Relaxed surfaces of MoO3 (P212121)

Miller indices refer to the conventional cell with roughly a = 5.3 Å, b = 5.1 Å, c = 7.8 Å. A slab's termination, or an adsorbate's site, needn't be the most stable one. Unless it was free, the lattice is the bulk crystal's, which may come from another functional.

A (102) slab (16 Mo and 48 O atoms), relaxed in r2SCAN+U:
64
Lattice="5.123 0 0 0 13.1208 0 0 0 26.8983" pbc="T T F"
O 0.014 1.676 6.968
O 4.729 8.369 7.016
O 2.025 5.791 7.943
O 3.012 12.458 8.025
O 1.607 10.071 8.222
O 3.999 3.896 8.429
Mo 5.111 2.437 8.464
Mo 0.137 8.984 8.484
O 1.62 3.11 8.823
Mo 2.532 4.86 9.229
O 4.016 10.061 9.188
Mo 2.53 11.425 9.24
O 0.455 7.655 9.593
O 4.666 1.274 9.706
O 1.082 12.197 9.927
O 3.599 5.953 10.15
O 1.027 5.158 10.445
O 3.637 12.124 10.701
O 3.041 3.396 11.129
O 2.046 9.846 11.056
Mo 0.08 6.442 11.351
Mo 5.022 13.07 11.4
O 1.523 1.143 11.512
O 3.971 8.022 11.738
O 1.423 7.336 12.081
O 4.064 1.114 12.348
Mo 2.464 2.404 12.394
Mo 2.635 8.996 12.42
O 0.432 11.982 12.627
O 4.639 5.511 12.686
O 1.1 3.347 13.054
O 3.601 10.234 13.284
O 1.039 9.448 13.614
O 3.661 3.214 13.844
O 2.077 1.05 14.212
O 2.994 7.7 14.271
Mo 5.026 4.157 14.504
Mo 0.073 10.686 14.479
O 1.502 5.446 14.55
O 3.985 12.345 14.817
O 1.41 11.659 15.16
O 4.084 5.417 15.386
Mo 2.641 0.119 15.547
Mo 2.46 6.611 15.499
O 0.479 3.164 15.769
O 4.607 9.835 15.843
O 1.075 7.557 16.198
O 3.589 1.402 16.454
O 1.038 0.608 16.749
O 3.644 7.484 16.971
O 2.105 5.286 17.193
O 3.017 12.026 17.305
Mo 5.093 1.701 17.669
Mo 5.091 8.257 17.658
O 1.454 9.621 17.71
O 4.181 3.45 18.075
Mo 2.549 4.123 18.434
Mo 2.699 10.697 18.414
O 1.438 2.664 18.469
O 4.169 9.61 18.676
O 0.45 7.224 18.873
O 4.587 0.769 18.955
O 2.575 4.884 19.93
O 2.168 11.312 19.883

A (001) slab (8 Mo and 24 O atoms), relaxed in r2SCAN+U:
32
Lattice="5.123 0 0 0 5.2712 0 0 0 30.2761" pbc="T T F"
O 2.189 1.327 7.113
Mo 2.602 1.343 8.726
O 3.926 0.105 8.814
O 3.663 2.844 8.834
O 1.312 5.147 9.332
O 1.057 2.503 9.38
Mo 5.117 3.946 9.574
O 2.933 1.341 11.131
O 4.732 4.014 11.234
Mo 2.482 1.278 12.782
O 1.143 2.452 12.861
O 1.526 5.029 12.868
O 3.709 2.792 13.442
O 4.087 0.211 13.455
Mo 5.048 3.968 13.533
O 2.171 1.255 15.097
O 0.39 3.89 15.179
Mo 2.637 1.333 16.743
O 3.976 0.157 16.834
O 3.597 2.847 16.821
O 1.035 2.393 17.408
O 1.419 5.087 17.415
Mo 0.079 3.914 17.494
O 2.953 1.378 19.043
O 4.752 3.977 19.145
Mo 2.568 1.31 20.702
O 1.249 2.512 20.945
O 1.504 5.139 20.896
O 4.022 0.209 21.442
O 3.758 2.74 21.462
Mo 5.082 3.978 21.55
O 0.373 3.963 23.163

A (110) slab (12 Mo and 36 O atoms), relaxed in r2SCAN+U:
48
Lattice="7.3506 0 0 0 7.8111 0 0 0 25.5875" pbc="T T F"
O 2.8 5.563 6.858
O 6.485 6.154 6.859
Mo 2.806 5.529 8.524
Mo 6.483 6.188 8.525
O 2.813 0.012 8.576
O 0.973 1.948 8.62
O 4.648 1.958 8.615
O 6.489 3.895 8.577
O 6.475 0.121 8.886
O 2.8 3.785 8.885
O 0.968 5.865 8.884
O 4.643 5.852 8.875
Mo 2.825 1.675 9.075
Mo 6.5 2.231 9.075
O 2.825 1.63 10.776
O 6.493 2.276 10.777
O 6.477 5.561 10.855
O 2.81 6.156 10.855
O 2.977 3.936 12.583
Mo 6.479 5.556 12.563
Mo 2.805 6.161 12.562
O 6.652 7.781 12.582
O 4.674 1.816 12.714
O 0.999 2.09 12.707
O 0.996 5.721 12.874
O 4.671 5.995 12.881
O 2.693 0.03 13.004
Mo 6.542 1.65 13.025
Mo 2.865 2.256 13.025
O 6.369 3.876 13.005
O 6.543 1.656 14.733
O 2.86 2.251 14.733
O 2.846 5.535 14.811
O 6.528 6.181 14.811
Mo 2.845 5.581 16.513
Mo 6.521 6.136 16.512
O 1.027 1.947 16.712
O 4.702 1.959 16.704
O 6.545 4.027 16.701
O 2.871 7.69 16.702
O 2.858 3.917 17.011
O 1.022 5.864 16.972
O 4.697 5.853 16.967
O 6.532 7.8 17.011
Mo 2.864 1.623 17.063
Mo 6.538 2.283 17.062
O 2.87 1.658 18.729
O 6.535 2.248 18.728
